Relaxed surfaces of TiN5Sc4 (R-3m)

Miller indices refer to the conventional cell with roughly a = 3.1 Å, c = 38.4 Å. A slab's termination, or an adsorbate's site, needn't be the most stable one. Unless it was free, the lattice is the bulk crystal's, which may come from another functional.

A (1 0 -1 10) slab (25 N, 20 Sc and 5 Ti atoms), relaxed in r2SCAN+rVV10:
50
Lattice="3.1273 0 0 0 15.6759 0 0 0 23.8774" pbc="T T F"
Sc 1.564 1.551 7.505
N 0 3.144 7.464
Sc 1.564 4.731 7.484
N 0 6.364 7.475
Sc 1.564 7.916 7.534
N 0 15.619 7.51
N 0 9.597 7.579
Sc 1.564 14.081 7.597
N 0 12.467 7.657
Ti 1.564 11.035 7.787
N 1.564 1.544 9.672
Sc 0 3.133 9.675
N 1.564 4.723 9.657
Sc 0 6.296 9.692
N 1.564 7.892 9.696
N 1.564 11.067 9.731
Sc 0 15.652 9.734
Sc 0 9.43 9.784
Ti 0 12.605 9.824
N 1.564 14.049 9.764
Sc 1.564 1.538 11.909
N 0 3.116 11.906
Sc 1.564 4.707 11.908
N 0 6.278 11.939
N 0 12.619 11.919
Ti 1.564 14.116 11.939
Sc 1.564 7.85 11.969
N 0 9.441 11.971
Sc 1.564 11.018 11.969
N 0 15.614 11.959
N 1.564 1.489 14.146
Sc 0 3.126 14.094
Sc 0 12.58 14.143
N 1.564 14.184 14.113
Ti 0 15.628 14.053
N 1.564 4.665 14.182
Sc 0 6.261 14.185
N 1.564 7.833 14.22
Sc 0 9.423 14.202
N 1.564 11.012 14.205
Ti 1.564 1.521 16.091
N 0 0.09 16.22
N 0 2.959 16.299
Sc 1.564 4.64 16.343
Sc 1.564 14.151 16.281
N 0 6.192 16.403
Sc 1.564 7.825 16.394
N 0 9.412 16.414
Sc 1.564 11.006 16.373
N 0 12.614 16.367

A (10-17) slab (50 N, 40 Sc and 10 Ti atoms), relaxed in r2SCAN+rVV10:
100
Lattice="6.2547 0 0 -1.5637 14.2887 0 0 0 27.0454" pbc="T T F"
Ti 0.001 0.413 7.717
N 1.413 1.575 7.858
N 4.842 1.576 7.859
Sc 3.128 3.012 8.005
Sc 0 3.206 8.081
N 1.591 4.605 8.213
N 4.663 4.604 8.209
Sc 3.127 6.149 8.447
Sc 0.001 6.201 8.462
N 1.56 7.722 8.652
N 4.695 7.722 8.656
Sc -0.003 9.271 8.91
Sc 3.13 9.259 8.907
N 4.691 10.848 9.137
N 1.563 10.865 9.131
Sc 0.023 12.349 9.407
Sc 3.102 12.346 9.408
N 4.691 14.016 9.536
N 1.565 14.026 9.721
Ti 1.643 1.182 9.937
Ti 4.603 1.17 9.926
N 3.123 2.648 10.138
N 0.004 2.703 10.223
Sc 1.573 4.257 10.413
Sc 4.684 4.26 10.417
N 0 5.814 10.597
N 3.127 5.808 10.6
Sc 4.69 7.372 10.849
Sc 1.565 7.369 10.855
N 0.003 8.939 11.059
N 3.124 8.937 11.056
Sc 1.563 10.48 11.33
Sc 4.691 10.493 11.323
N -0.006 12.07 11.533
N 3.133 12.069 11.534
Sc 1.562 13.61 11.837
Sc 4.687 13.64 11.797
N 1.562 0.932 12.029
N 4.694 0.934 12.038
Ti -0.008 2.414 12.319
Ti 3.135 2.38 12.319
N 1.556 3.862 12.605
N 4.696 3.859 12.588
Sc 3.127 5.45 12.822
Sc 0.003 5.452 12.822
N 4.69 7.013 13.039
N 1.564 7.008 13.05
Sc 0.005 8.574 13.286
Sc 3.124 8.573 13.287
N 1.564 10.141 13.521
N 4.691 10.137 13.524
Sc -0.005 11.704 13.76
Sc 3.131 11.705 13.759
N 1.564 13.265 14.006
N 4.691 13.27 13.995
Sc 1.561 0.537 14.223
Sc 4.692 0.54 14.223
N 0.008 2.127 14.44
N 3.123 2.13 14.458
Ti 1.571 3.575 14.726
Ti 4.683 3.609 14.726
N 0.002 5.057 15.017
N 3.125 5.056 15.008
Sc 1.567 6.638 15.249
Sc 4.692 6.668 15.208
N 0.006 8.207 15.513
N 3.121 8.209 15.511
Sc 1.564 9.785 15.723
Sc 4.692 9.798 15.715
N -0.003 11.339 15.986
N 3.13 11.341 15.989
Sc 1.565 12.906 16.197
Sc 4.689 12.909 16.19
N 1.564 0.175 16.449
N 4.691 0.182 16.445
Sc -0.01 1.732 16.633
Sc 3.134 1.729 16.629
N 1.56 3.286 16.822
N 4.696 3.341 16.907
Ti -0.079 4.807 17.108
Ti 3.215 4.819 17.12
N 4.69 6.252 17.324
N 1.564 6.262 17.509
Sc -0.023 7.929 17.639
Sc 3.153 7.932 17.638
N 1.564 9.43 17.908
N 4.691 9.413 17.914
Sc 0.003 11.007 18.135
Sc 3.125 11.019 18.138
N 1.56 12.556 18.389
N 4.695 12.556 18.394
Sc -0.001 14.076 18.583
Sc 3.128 14.129 18.598
N -0.027 1.384 18.832
N 3.155 1.385 18.836
Sc 1.564 2.783 18.964
Sc 4.69 2.977 19.04
N 0.15 4.414 19.188
N 2.977 4.413 19.186
Ti 1.563 5.576 19.329

A (10-17) slab (25 N, 20 Sc and 5 Ti atoms), relaxed in r2SCAN+rVV10 with the first 18 atoms held:
50
Lattice="3.1273 0 0 -1.5637 14.2887 0 0 0 26.8287" pbc="T T F"
Sc 0 10.034 11.296
N 1.564 11.636 11.513
Ti 0 13.091 11.802
N 0 0.257 12.092
Sc 1.564 1.859 12.308
N 0 3.403 12.553
Sc 1.564 4.982 12.781
N 0 6.545 13.017
Sc 1.564 8.109 13.252
N 0 9.688 13.48
Sc 1.564 11.232 13.725
N 0 12.834 13.942
Ti 0 0 14.231
N 1.564 1.455 14.521
Sc 0 3.056 14.737
N 1.564 4.6 14.982
Sc 0 6.179 15.21
N 1.564 7.743 15.446
Sc 0 13.859 7.558
N 0 0.956 7.675
Sc 1.564 2.613 7.963
N 0 4.111 8.138
Sc 1.564 5.698 8.401
N 0 7.276 8.607
Sc 1.564 8.798 8.876
N 0 10.461 9.146
Ti 1.564 11.816 9.461
N 0 13.36 9.635
Sc 0 0.64 9.923
N 1.564 2.214 10.082
Sc 0 3.781 10.352
N 1.564 5.348 10.538
Sc 0 6.907 10.81
N 1.564 8.487 11.005
Sc 0 9.299 15.686
N 1.564 10.873 15.921
Sc 0 12.398 16.129
N 1.564 13.997 16.35
Ti 1.564 1.149 16.629
N 0 2.62 16.908
Sc 1.564 4.391 17.302
N 0 5.899 17.368
Sc 1.564 7.431 17.626
N 0 8.975 17.857
Sc 1.564 10.513 18.086
N 0 12.051 18.308
Sc 1.564 13.584 18.506
N 1.564 0.772 18.614
Ti 0 2.378 18.877
N 1.564 3.415 19.172
